Relaxed structures from a DFT study of a free-standing (111) film of 5 cation layers cut from polar orthorhombic (Pca21) HfO2; polar axis c, at -1.5% biaxial strain, with 1 × (OH⁻ added on the positive face and H⁺ added on the negative face) per 44 Å² cell

They can include metastable forms, forms that only their symmetry keeps from distorting, and reference structures, such as a clean host or a free molecule. Many lattices were held, and may come from another functional. Learned potentials proposed many of the starting structures, and made any amorphous part.

A film (2 H, 20 Hf and 41 O atoms), relaxed in r2SCAN+rVV10:
63
Lattice="7.0018 0 0 3.4846 6.2242 0 0 0 30" pbc="T T F"
H 5.524 5.212 7.01
O 5.517 4.479 7.635
O 0.618 0.352 8.098
O 8.508 5.549 8.091
O 3.537 2.512 8.256
Hf 3.496 4.738 8.762
Hf 5.132 1.229 9.018
Hf 1.756 1.688 9.052
O 6.721 2.536 9.065
Hf 6.991 4.551 9.163
O 3.253 0.319 9.658
O 8.895 3.658 9.845
O 4.913 4.592 10.145
O 9.629 6.222 10.319
O 4.496 2.029 10.954
O 1.509 1.377 11.067
O 7.076 4.559 11.348
Hf 3.387 0.457 11.822
Hf 8.606 3.292 12.014
Hf 5.216 3.637 11.956
Hf 6.978 0.227 12.132
O 3.252 4.394 12.283
O 6.774 2.265 12.634
O 5.344 5.651 12.84
O 5.009 0.209 12.98
O 2.741 1.954 13.206
O 7.972 3.994 13.966
O 5.011 3.344 14.056
O 7.072 0.308 14.373
Hf 6.853 2.419 14.791
Hf 8.716 5.617 14.927
Hf 5.088 5.247 14.983
Hf 3.46 2.21 15.099
O 3.265 0.14 15.168
O 3.245 4.237 15.617
O 5.312 1.406 15.806
O 1.5 2.156 15.935
O 6.241 3.939 16.182
O 4.49 5.938 16.949
O 8.509 5.347 17.041
O 3.544 2.281 17.345
Hf 3.332 4.4 17.753
Hf 1.715 1.345 17.901
Hf 5.068 1.017 18.013
O 6.752 2.113 18.129
Hf 6.951 4.206 18.052
O 6.721 6.203 18.611
O 8.789 3.386 18.762
O 4.995 4.074 18.877
O 9.765 5.911 19.178
O 4.447 1.696 19.949
O 1.496 1.124 20.003
O 7.04 4.289 20.311
Hf 3.331 0.116 20.841
Hf 5.168 3.416 20.806
Hf 8.498 2.943 20.853
Hf 10.3 6.209 21.083
O 3.183 4.009 21.16
O 6.672 2.118 21.602
O 5.139 5.366 21.656
O 8.475 6.024 21.874
O 2.595 1.638 22.204
H 3.076 1.904 22.99

A film (2 H, 20 Hf and 41 O atoms), relaxed in r2SCAN+rVV10:
63
Lattice="7.0018 0 0 3.4846 6.2242 0 0 0 30" pbc="T T F"
H 5.529 5.235 6.978
O 5.522 4.501 7.601
O 0.621 0.373 8.066
O 8.514 5.567 8.057
O 3.544 2.531 8.223
Hf 3.502 4.756 8.729
Hf 5.14 1.247 8.984
Hf 1.762 1.707 9.02
O 6.727 2.556 9.033
Hf 6.997 4.57 9.128
O 3.259 0.338 9.623
O 8.901 3.677 9.812
O 4.918 4.612 10.112
O 6.149 0.016 10.287
O 4.502 2.048 10.92
O 1.516 1.395 11.034
O 7.082 4.577 11.313
Hf 3.394 0.475 11.787
Hf 5.223 3.656 11.923
Hf 8.612 3.311 11.98
Hf 6.985 0.245 12.099
O 3.258 4.412 12.251
O 6.781 2.283 12.601
O 5.352 5.669 12.807
O 5.015 0.228 12.947
O 2.749 1.973 13.172
O 7.978 4.012 13.932
O 5.017 3.362 14.022
O 7.078 0.325 14.341
Hf 6.859 2.437 14.758
Hf 8.722 5.633 14.894
Hf 5.095 5.265 14.95
O 3.272 0.158 15.135
Hf 3.466 2.228 15.065
O 3.253 4.255 15.586
O 5.318 1.424 15.773
O 1.508 2.173 15.898
O 6.247 3.956 16.15
O 4.506 5.951 16.918
O 8.514 5.365 17.005
O 3.55 2.3 17.317
Hf 3.34 4.418 17.725
Hf 1.72 1.365 17.865
Hf 5.075 1.035 17.974
Hf 6.949 4.224 18.022
O 6.757 2.132 18.088
O 6.736 6.222 18.587
O 8.788 3.409 18.726
O 5.001 4.092 18.861
O 9.773 5.937 19.13
O 4.466 1.713 19.933
O 1.503 1.145 19.953
O 7.037 4.296 20.29
Hf 3.346 0.136 20.804
Hf 8.51 2.962 20.819
Hf 5.174 3.429 20.8
Hf 10.307 6.221 21.037
O 3.203 4.037 21.073
O 6.705 2.123 21.59
O 5.154 5.41 21.659
O 8.493 6.003 21.824
O 2.698 1.713 22.175
H 2.406 1.369 23.022

A film (2 H, 20 Hf and 41 O atoms), relaxed in r2SCAN+rVV10:
63
Lattice="7.0018 0 0 3.4846 6.2242 0 0 0 30.1" pbc="T T F"
H 8.454 3.701 6.984
O 7.908 3.261 7.642
O 0.952 0.107 8.186
O 8.583 5.731 8.259
O 3.579 2.639 8.425
Hf 1.696 1.739 9.046
Hf 3.389 4.838 9.032
Hf 5.01 1.353 9.243
Hf 7.142 4.501 9.317
O 6.675 2.466 9.454
O 3.257 0.304 9.789
O 8.903 3.699 10.08
O 5.053 4.47 10.099
O 6.204 0.009 10.458
O 1.519 1.394 11.172
O 4.434 2.048 11.154
O 7.109 4.592 11.501
Hf 3.358 0.461 11.949
Hf 5.254 3.668 12.054
Hf 8.631 3.284 12.168
Hf 6.989 0.27 12.283
O 3.291 4.41 12.356
O 6.77 2.295 12.765
O 5.336 5.655 12.96
O 5.012 0.227 13.111
O 2.708 1.955 13.367
O 7.98 4.011 14.11
O 5.01 3.358 14.174
O 7.081 0.328 14.508
Hf 6.854 2.441 14.928
Hf 5.087 5.255 15.116
Hf 8.715 5.64 15.054
Hf 3.462 2.226 15.236
O 3.264 0.152 15.302
O 3.247 4.254 15.745
O 5.314 1.421 15.94
O 1.498 2.178 16.078
O 6.232 3.951 16.317
O 4.489 5.952 17.08
O 8.508 5.359 17.172
O 3.546 2.295 17.477
Hf 3.332 4.414 17.883
Hf 1.714 1.359 18.034
Hf 5.068 1.03 18.145
Hf 6.952 4.219 18.186
O 6.751 2.127 18.266
O 6.721 6.216 18.742
O 8.791 3.399 18.894
O 4.995 4.089 19.008
O 9.765 5.923 19.309
O 1.496 1.136 20.135
O 4.444 1.71 20.08
O 7.04 4.302 20.441
Hf 5.168 3.429 20.935
Hf 3.331 0.129 20.973
Hf 8.498 2.956 20.984
Hf 10.3 6.222 21.214
O 3.183 4.02 21.294
O 6.671 2.13 21.728
O 5.139 5.378 21.786
O 8.475 6.036 22.005
O 2.593 1.65 22.337
H 3.08 1.923 23.116
